Relaxed structures from a DFT study of RhCl2 adsorbed on Rh(111)

They can include metastable forms and reference structures, such as a clean host or a free molecule. Learned potentials proposed many of the starting structures, and made any amorphous part.

A slab (Cl2Rh65), relaxed in rev-vdW-DF2 with the first 32 atoms held:
67
Lattice="10.7803 0 0 -5.3901 9.336 0 0 0 22.5" pbc="T T F"
Rh 0 1.556 6
Rh 2.695 1.556 6
Rh 5.39 1.556 6
Rh 8.085 1.556 6
Rh -1.347 3.89 6
Rh 1.347 3.89 6
Rh 4.043 3.89 6
Rh 6.738 3.89 6
Rh -2.695 6.224 6
Rh 0 6.224 6
Rh 2.695 6.224 6
Rh 5.39 6.224 6
Rh -4.043 8.558 6
Rh -1.348 8.558 6
Rh 1.348 8.558 6
Rh 4.043 8.558 6
Rh 1.347 0.778 8.2
Rh 4.043 0.778 8.2
Rh 6.738 0.778 8.2
Rh 9.433 0.778 8.2
Rh 0 3.112 8.2
Rh 2.695 3.112 8.2
Rh 5.39 3.112 8.2
Rh 8.085 3.112 8.2
Rh -1.347 5.446 8.2
Rh 1.347 5.446 8.2
Rh 4.043 5.446 8.2
Rh 6.738 5.446 8.2
Rh -2.695 7.78 8.2
Rh 0 7.78 8.2
Rh 2.695 7.78 8.2
Rh 5.39 7.78 8.2
Rh -0.004 0.008 10.36
Rh 2.689 0.003 10.363
Rh 5.38 0.001 10.361
Rh 8.076 0.005 10.356
Rh 4.034 2.339 10.361
Rh 6.732 2.342 10.361
Rh -1.351 2.35 10.372
Rh 1.342 2.35 10.383
Rh -2.696 4.681 10.383
Rh -0.004 4.67 10.369
Rh 2.678 4.664 10.383
Rh 5.384 4.672 10.363
Rh -4.038 6.999 10.382
Rh -1.36 6.996 10.383
Rh 1.332 6.997 10.372
Rh 4.033 7.001 10.36
Rh -0.02 1.548 12.523
Rh 2.695 1.552 12.528
Rh 5.386 1.559 12.528
Rh 8.073 1.557 12.525
Rh 4.046 3.892 12.528
Rh 6.7 3.877 12.526
Rh 2.692 6.246 12.523
Rh 5.351 6.233 12.528
Rh -4.07 8.587 12.528
Rh -1.355 8.598 12.526
Rh 1.341 8.568 12.525
Rh 4.023 8.569 12.524
Rh -1.387 3.852 12.559
Rh 1.359 3.884 12.602
Rh -2.729 6.244 12.626
Rh 0.013 6.277 12.558
Rh -1.035 5.266 14.616
Cl 0.937 4.126 14.925
Cl -3.017 6.393 14.99

A slab (Cl2Rh65), relaxed in rev-vdW-DF2 with the first 32 atoms held:
67
Lattice="10.7803 0 0 -5.3901 9.336 0 0 0 22.5" pbc="T T F"
Rh 0 1.556 6
Rh 2.695 1.556 6
Rh 5.39 1.556 6
Rh 8.085 1.556 6
Rh -1.347 3.89 6
Rh 1.347 3.89 6
Rh 4.043 3.89 6
Rh 6.738 3.89 6
Rh -2.695 6.224 6
Rh 0 6.224 6
Rh 2.695 6.224 6
Rh 5.39 6.224 6
Rh -4.043 8.558 6
Rh -1.348 8.558 6
Rh 1.348 8.558 6
Rh 4.043 8.558 6
Rh 1.347 0.778 8.2
Rh 4.043 0.778 8.2
Rh 6.738 0.778 8.2
Rh 9.433 0.778 8.2
Rh 0 3.112 8.2
Rh 2.695 3.112 8.2
Rh 5.39 3.112 8.2
Rh 8.085 3.112 8.2
Rh -1.347 5.446 8.2
Rh 1.347 5.446 8.2
Rh 4.043 5.446 8.2
Rh 6.738 5.446 8.2
Rh -2.695 7.78 8.2
Rh 0 7.78 8.2
Rh 2.695 7.78 8.2
Rh 5.39 7.78 8.2
Rh 0 0.011 10.363
Rh 2.693 0.01 10.363
Rh 5.385 0.008 10.359
Rh 8.087 0.006 10.357
Rh 1.346 2.344 10.364
Rh 6.733 2.339 10.361
Rh -1.349 2.361 10.394
Rh 4.038 2.354 10.392
Rh -0.006 4.672 10.373
Rh 2.7 4.667 10.385
Rh 5.384 4.667 10.363
Rh 8.078 4.671 10.359
Rh -4.034 7.001 10.38
Rh -1.358 6.999 10.375
Rh 1.347 6.997 10.366
Rh 4.056 6.999 10.37
Rh 5.394 1.54 12.526
Rh 8.08 1.541 12.524
Rh 0 1.562 12.533
Rh 2.687 1.557 12.533
Rh 6.736 3.838 12.517
Rh 1.34 3.894 12.53
Rh 0.027 6.256 12.525
Rh 2.694 6.254 12.527
Rh -4.051 8.599 12.536
Rh -1.346 8.579 12.524
Rh 1.348 8.567 12.524
Rh 4.038 8.572 12.526
Rh -1.344 3.885 12.593
Rh 4.023 3.894 12.615
Rh -2.739 6.263 12.586
Rh 5.378 6.27 12.554
Rh 6.517 5.162 14.6
Cl -1.914 5.147 14.67
Cl 4.389 4.36 14.939

A slab (Cl2Rh65), relaxed in rev-vdW-DF2 with the first 32 atoms held:
67
Lattice="10.7803 0 0 -5.3901 9.336 0 0 0 22.5" pbc="T T F"
Rh 0 1.556 6
Rh 2.695 1.556 6
Rh 5.39 1.556 6
Rh 8.085 1.556 6
Rh -1.347 3.89 6
Rh 1.347 3.89 6
Rh 4.043 3.89 6
Rh 6.738 3.89 6
Rh -2.695 6.224 6
Rh 0 6.224 6
Rh 2.695 6.224 6
Rh 5.39 6.224 6
Rh -4.043 8.558 6
Rh -1.348 8.558 6
Rh 1.348 8.558 6
Rh 4.043 8.558 6
Rh 1.347 0.778 8.2
Rh 4.043 0.778 8.2
Rh 6.738 0.778 8.2
Rh 9.433 0.778 8.2
Rh 0 3.112 8.2
Rh 2.695 3.112 8.2
Rh 5.39 3.112 8.2
Rh 8.085 3.112 8.2
Rh -1.347 5.446 8.2
Rh 1.347 5.446 8.2
Rh 4.043 5.446 8.2
Rh 6.738 5.446 8.2
Rh -2.695 7.78 8.2
Rh 0 7.78 8.2
Rh 2.695 7.78 8.2
Rh 5.39 7.78 8.2
Rh 0.004 0.003 10.366
Rh 8.075 0.001 10.359
Rh -1.35 2.344 10.375
Rh 1.341 2.337 10.373
Rh 4.033 2.33 10.364
Rh 6.728 2.33 10.363
Rh -2.69 4.662 10.38
Rh -0.006 4.673 10.359
Rh 2.671 4.656 10.394
Rh 5.381 4.662 10.363
Rh -4.033 6.992 10.37
Rh -1.35 7.008 10.363
Rh 1.341 7.004 10.361
Rh 4.038 6.997 10.357
Rh -2.692 9.332 10.385
Rh -0.019 9.33 10.392
Rh -0.015 1.517 12.526
Rh 8.067 1.544 12.524
Rh 2.688 1.56 12.53
Rh 5.385 1.562 12.533
Rh 4.038 3.887 12.533
Rh 6.697 3.877 12.536
Rh 2.706 6.236 12.524
Rh 5.376 6.221 12.525
Rh 0.045 6.251 12.517
Rh -4.069 8.544 12.527
Rh 1.364 8.562 12.526
Rh 4.035 8.553 12.524
Rh -1.405 3.908 12.585
Rh 1.355 3.889 12.593
Rh -2.741 6.211 12.554
Rh -1.361 8.572 12.615
Rh -1.212 5.777 14.599
Cl -0.027 3.747 14.668
Cl -1.583 8.019 14.939
